Relaxed structures from a DFT study of these cases:
- Re on Sc's site in Al3Sc (Pm-3m)
- Re on Al's site in Al3Sc (Pm-3m)

They can include metastable forms and reference structures, such as a clean host or a free molecule. Learned potentials proposed many of the starting structures, and made any amorphous part.

A periodic cell (Al162ReSc53), relaxed in r2SCAN:
216
Lattice="12.2612 0 12.2612 0 12.2612 12.2612 -12.2612 0 12.2612" pbc="T T T"
Re 0 0 0
Al -1.992 0 1.992
Al 1.992 0 1.992
Al 0 1.992 1.992
Sc -4.08 0 4.08
Sc 0 0 4.104
Sc 4.08 0 4.08
Sc 0 4.08 4.08
Al -6.131 0 6.131
Al -2.043 0 6.125
Al 2.043 0 6.125
Al 6.131 0 6.131
Al 0 2.043 6.125
Al 0 6.131 6.131
Sc -8.182 0 8.182
Sc -4.089 0 8.173
Sc 0 0 8.17
Sc 4.089 0 8.173
Sc 8.182 0 8.182
Al -2.045 2.045 8.172
Al 2.045 2.045 8.172
Sc 0 4.089 8.173
Sc 0 8.182 8.182
Al -6.136 0 10.218
Al -2.045 0 10.216
Al 2.045 0 10.216
Al 6.136 0 10.218
Al -4.089 2.045 10.217
Al 0 2.045 10.216
Al 4.089 2.045 10.217
Al -2.045 4.089 10.217
Al 2.045 4.089 10.217
Al 0 6.136 10.218
Al -10.269 0 10.269
Al 10.269 0 10.269
Al 0 10.269 10.269
Sc -8.157 0 12.261
Sc -4.091 0 12.261
Sc 0 0 12.261
Sc 4.091 0 12.261
Sc 8.157 0 12.261
Al -10.269 1.992 12.261
Al -6.136 2.043 12.261
Al -2.045 2.045 12.261
Al 2.045 2.045 12.261
Al 6.136 2.043 12.261
Al 10.269 1.992 12.261
Sc -8.182 4.08 12.261
Sc -4.089 4.089 12.261
Sc 0 4.091 12.261
Sc 4.089 4.089 12.261
Sc 8.182 4.08 12.261
Al -6.131 6.131 12.261
Al -2.043 6.136 12.261
Al 2.043 6.136 12.261
Al 6.131 6.131 12.261
Sc -4.08 8.182 12.261
Sc 0 8.157 12.261
Sc 4.08 8.182 12.261
Al -1.992 10.269 12.261
Al 1.992 10.269 12.261
Al -6.136 0 14.304
Al -2.045 0 14.306
Al 2.045 0 14.306
Al 6.136 0 14.304
Al -8.198 2.033 14.294
Al -4.089 2.045 14.306
Al 0 2.045 14.306
Al 4.089 2.045 14.306
Al 8.198 2.033 14.294
Al -10.228 4.063 14.294
Al -6.135 4.089 14.303
Al -2.045 4.089 14.306
Al 2.045 4.089 14.306
Al 6.135 4.089 14.303
Al 10.228 4.063 14.294
Al -8.172 6.127 14.303
Al -4.089 6.135 14.303
Al 0 6.136 14.304
Al 4.089 6.135 14.303
Al 8.172 6.127 14.303
Al -6.127 8.172 14.303
Al -2.033 8.198 14.294
Al 2.033 8.198 14.294
Al 6.127 8.172 14.303
Al -4.063 10.228 14.294
Al 4.063 10.228 14.294
Al 0 10.269 14.253
Sc -4.089 0 16.35
Sc 4.089 0 16.35
Al -10.228 2.033 16.324
Al 10.228 2.033 16.324
Sc -8.185 4.076 16.337
Sc 0 4.089 16.35
Sc 8.185 4.076 16.337
Al -6.131 6.131 16.344
Al 6.131 6.131 16.344
Sc -4.076 8.185 16.337
Sc 0 8.182 16.341
Sc 4.076 8.185 16.337
Al -2.033 10.228 16.324
Al 2.033 10.228 16.324
Sc 0 0 16.353
Al -6.135 2.041 16.351
Al -2.045 2.045 16.351
Al 2.045 2.045 16.351
Al 6.135 2.041 16.351
Sc -4.089 4.089 16.35
Sc 4.089 4.089 16.35
Al -10.22 6.127 16.351
Al -2.041 6.135 16.351
Al 2.041 6.135 16.351
Al 10.22 6.127 16.351
Sc -8.172 8.172 16.35
Sc 8.172 8.172 16.35
Al -6.127 10.22 16.351
Al 6.127 10.22 16.351
Al -2.043 0 18.398
Al 2.043 0 18.398
Al -8.172 2.041 18.388
Al -4.089 2.041 18.396
Al 0 2.043 18.398
Al 4.089 2.041 18.396
Al 8.172 2.041 18.388
Al -10.22 4.089 18.388
Al -6.131 4.082 18.392
Al -2.041 4.089 18.396
Al 2.041 4.089 18.396
Al 6.131 4.082 18.392
Al 10.22 4.089 18.388
Al -8.179 6.131 18.392
Al -4.082 6.131 18.392
Al 0 6.131 18.392
Al 4.082 6.131 18.392
Al 8.179 6.131 18.392
Al -10.22 8.172 18.396
Al -6.131 8.179 18.392
Al -2.041 8.172 18.388
Al 2.041 8.172 18.388
Al 6.131 8.179 18.392
Al 10.22 8.172 18.396
Al -8.172 10.22 18.396
Al -4.089 10.22 18.388
Al 0 10.218 18.386
Al 4.089 10.22 18.388
Al 8.172 10.22 18.396
Sc 0 0 20.418
Al -6.127 2.041 20.433
Al 6.127 2.041 20.433
Sc -8.172 4.089 20.433
Sc -4.076 4.076 20.446
Sc 0 4.08 20.443
Sc 4.076 4.076 20.446
Sc 8.172 4.089 20.433
Al -10.22 6.135 20.433
Al -6.131 6.131 20.44
Al -2.041 6.127 20.433
Al 2.041 6.127 20.433
Al 6.131 6.131 20.44
Al 10.22 6.135 20.433
Sc -8.185 8.185 20.446
Sc -4.089 8.172 20.433
Sc 0 8.173 20.434
Sc 4.089 8.172 20.433
Sc 8.185 8.185 20.446
Al -6.135 10.22 20.433
Al -2.045 10.217 20.433
Al 2.045 10.217 20.433
Al 6.135 10.22 20.433
Al -2.033 2.033 20.459
Al 2.033 2.033 20.459
Al -10.228 10.228 20.459
Al 10.228 10.228 20.459
Al -4.063 2.033 22.489
Al 0 1.992 22.53
Al 4.063 2.033 22.489
Al -6.127 4.089 22.481
Al -2.033 4.063 22.489
Al 2.033 4.063 22.489
Al 6.127 4.089 22.481
Al -8.172 6.135 22.481
Al -4.089 6.127 22.481
Al 0 6.125 22.479
Al 4.089 6.127 22.481
Al 8.172 6.135 22.481
Al -10.228 8.198 22.489
Al -6.135 8.172 22.481
Al -2.045 8.172 22.478
Al 2.045 8.172 22.478
Al 6.135 8.172 22.481
Al 10.228 8.198 22.489
Al -8.198 10.228 22.489
Al -4.089 10.217 22.478
Al 0 10.216 22.477
Al 4.089 10.217 22.478
Al 8.198 10.228 22.489
Sc 0 4.104 24.522
Al -2.043 6.125 24.522
Al 2.043 6.125 24.522
Sc -4.089 8.173 24.522
Sc 0 8.17 24.522
Sc 4.089 8.173 24.522
Al -6.136 10.218 24.522
Al -2.045 10.216 24.522
Al 2.045 10.216 24.522
Al 6.136 10.218 24.522
Al 0 6.125 26.566
Al -2.045 8.172 26.567
Al 2.045 8.172 26.567
Al -4.089 10.217 26.567
Al 0 10.216 26.568
Al 4.089 10.217 26.567
Sc 0 8.173 28.611
Al -2.045 10.217 28.612
Al 2.045 10.217 28.612
Al 0 10.218 30.659

A periodic cell (Al161ReSc54), relaxed in r2SCAN:
216
Lattice="12.2612 0 12.2612 0 12.2612 12.2612 -12.2612 0 12.2612" pbc="T T T"
Re 0 2.044 2.044
Sc 0 4.096 4.096
Al -2.043 0.017 6.119
Al 2.043 0.017 6.119
Al 0 2.044 6.144
Al -2.043 4.07 6.119
Al 2.043 4.07 6.119
Al 0 6.129 6.129
Sc -8.178 0.001 8.181
Sc -4.083 0.001 8.167
Sc 0 0 8.176
Sc 4.083 0.001 8.167
Sc 8.178 0.001 8.181
Al -6.131 2.044 8.174
Al -2.04 2.044 8.18
Al 2.04 2.044 8.18
Al 6.131 2.044 8.174
Sc -4.083 4.086 8.167
Sc 0 4.087 8.176
Sc 4.083 4.086 8.167
Al -2.043 6.13 8.174
Al 2.043 6.13 8.174
Sc 0 8.174 8.174
Al -6.126 0.001 10.216
Al -2.042 -0.001 10.216
Al 2.042 -0.001 10.216
Al 6.126 0.001 10.216
Al -8.178 2.044 10.229
Al -4.085 2.044 10.215
Al 0 2.044 10.22
Al 4.085 2.044 10.215
Al 8.178 2.044 10.229
Al -6.126 4.086 10.216
Al -2.042 4.088 10.216
Al 2.042 4.088 10.216
Al 6.126 4.086 10.216
Al -4.086 6.131 10.217
Al 0 6.132 10.217
Al 4.086 6.131 10.217
Al -2.043 8.174 10.218
Al 2.043 8.174 10.218
Al 0 10.219 10.219
Sc -8.169 0.002 12.263
Sc -4.084 -0.001 12.26
Sc 4.084 -0.001 12.26
Sc 8.169 0.002 12.263
Al -6.128 2.044 12.264
Al -2.041 2.044 12.262
Al 2.041 2.044 12.262
Al 6.128 2.044 12.264
Sc -8.169 4.085 12.263
Sc -4.084 4.088 12.26
Sc 0 4.089 12.259
Sc 4.084 4.088 12.26
Sc 8.169 4.085 12.263
Al -6.126 6.132 12.262
Al -2.042 6.132 12.26
Al 2.042 6.132 12.26
Al 6.126 6.132 12.262
Sc -4.083 8.181 12.263
Sc 0 8.172 12.261
Sc 4.083 8.181 12.263
Al -2.043 10.229 12.278
Al 2.043 10.229 12.278
Sc 0 12.252 12.252
Al -10.282 2.044 12.36
Al 10.282 2.044 12.36
Al -6.128 0.003 14.305
Al -2.041 0.001 14.305
Al 2.041 0.001 14.305
Al 6.128 0.003 14.305
Al -10.282 0.099 14.305
Al 10.282 0.099 14.305
Al -8.16 2.044 14.305
Al -4.083 2.044 14.305
Al 0 2.044 14.305
Al 4.083 2.044 14.305
Al 8.16 2.044 14.305
Al -10.282 3.989 14.305
Al 10.282 3.989 14.305
Al -6.128 4.085 14.305
Al -2.041 4.086 14.305
Al 2.041 4.086 14.305
Al 6.128 4.085 14.305
Al -8.178 6.119 14.305
Al -4.085 6.133 14.305
Al 0 6.128 14.305
Al 4.085 6.133 14.305
Al 8.178 6.119 14.305
Al -6.131 8.174 14.305
Al -2.04 8.168 14.305
Al 2.04 8.168 14.305
Al 6.131 8.174 14.305
Al 0 10.204 14.305
Al -10.282 2.044 16.25
Al 10.282 2.044 16.25
Sc -8.169 0.002 16.346
Sc -4.084 -0.001 16.349
Sc 4.084 -0.001 16.349
Sc 8.169 0.002 16.346
Al -6.128 2.044 16.346
Al -2.041 2.044 16.347
Al 2.041 2.044 16.347
Al 6.128 2.044 16.346
Sc -8.169 4.085 16.346
Sc -4.084 4.088 16.349
Sc 4.084 4.088 16.349
Sc 8.169 4.085 16.346
Al -6.126 6.132 16.348
Al -2.042 6.132 16.349
Al 2.042 6.132 16.349
Al 6.126 6.132 16.348
Sc -8.178 8.167 16.347
Sc -4.083 8.181 16.347
Sc 0 8.172 16.349
Sc 4.083 8.181 16.347
Sc 8.178 8.167 16.347
Al -2.043 10.229 16.331
Al 2.043 10.229 16.331
Sc 0 4.089 16.35
Sc 0 12.252 16.357
Al -6.126 0.001 18.393
Al -2.042 -0.001 18.393
Al 2.042 -0.001 18.393
Al 6.126 0.001 18.393
Al -8.178 2.044 18.381
Al -4.085 2.044 18.394
Al 0 2.044 18.389
Al 4.085 2.044 18.394
Al 8.178 2.044 18.381
Al -6.126 4.086 18.393
Al -2.042 4.088 18.393
Al 2.042 4.088 18.393
Al 6.126 4.086 18.393
Al -8.175 6.129 18.39
Al -4.086 6.131 18.392
Al 0 6.132 18.393
Al 4.086 6.131 18.392
Al 8.175 6.129 18.39
Al -10.218 8.174 18.392
Al -6.131 8.174 18.39
Al -2.043 8.174 18.392
Al 2.043 8.174 18.392
Al 6.131 8.174 18.39
Al 10.218 8.174 18.392
Al -8.175 10.217 18.392
Al -4.087 10.22 18.39
Al 0 10.219 18.39
Al 4.087 10.22 18.39
Al 8.175 10.217 18.392
Sc 0 0 20.433
Al -2.04 2.044 20.429
Al 2.04 2.044 20.429
Sc -4.083 4.086 20.443
Sc 0 4.087 20.433
Sc 4.083 4.086 20.443
Al -6.131 6.129 20.435
Al -2.043 6.13 20.435
Al 2.043 6.13 20.435
Al 6.131 6.129 20.435
Sc -8.173 8.174 20.435
Sc -4.088 8.174 20.435
Sc 0 8.174 20.435
Sc 4.088 8.174 20.435
Sc 8.173 8.174 20.435
Al -10.218 10.218 20.435
Al -6.131 10.219 20.435
Al -2.043 10.218 20.436
Al 2.043 10.218 20.436
Al 6.131 10.219 20.435
Al 10.218 10.218 20.435
Al -2.043 0.017 22.49
Al 2.043 0.017 22.49
Al 0 2.044 22.466
Al -2.043 4.07 22.49
Al 2.043 4.07 22.49
Al -4.087 6.129 22.481
Al 0 6.129 22.481
Al 4.087 6.129 22.481
Al -6.131 8.174 22.481
Al -2.043 8.174 22.479
Al 2.043 8.174 22.479
Al 6.131 8.174 22.481
Al -8.175 10.22 22.481
Al -4.086 10.217 22.479
Al 0 10.217 22.478
Al 4.086 10.217 22.479
Al 8.175 10.22 22.481
Sc 0 4.096 24.513
Al -2.043 6.119 24.54
Al 2.043 6.119 24.54
Sc -4.083 8.167 24.524
Sc 0 8.176 24.522
Sc 4.083 8.167 24.524
Al -6.126 10.216 24.523
Al -2.042 10.216 24.522
Al 2.042 10.216 24.522
Al 6.126 10.216 24.523
Sc 0 12.259 24.521
Al 0 6.144 26.566
Al -2.04 8.18 26.566
Al 2.04 8.18 26.566
Al -8.178 10.229 26.566
Al -4.085 10.215 26.566
Al 0 10.22 26.566
Al 4.085 10.215 26.566
Al 8.178 10.229 26.566
Al -2.043 6.119 28.592
Al 2.043 6.119 28.592
Sc 0 8.176 28.61
Al -6.126 10.216 28.609
Al -2.042 10.216 28.61
Al 2.042 10.216 28.61
Al 6.126 10.216 28.609
Sc 0 12.259 28.611
Al 0 10.217 30.654
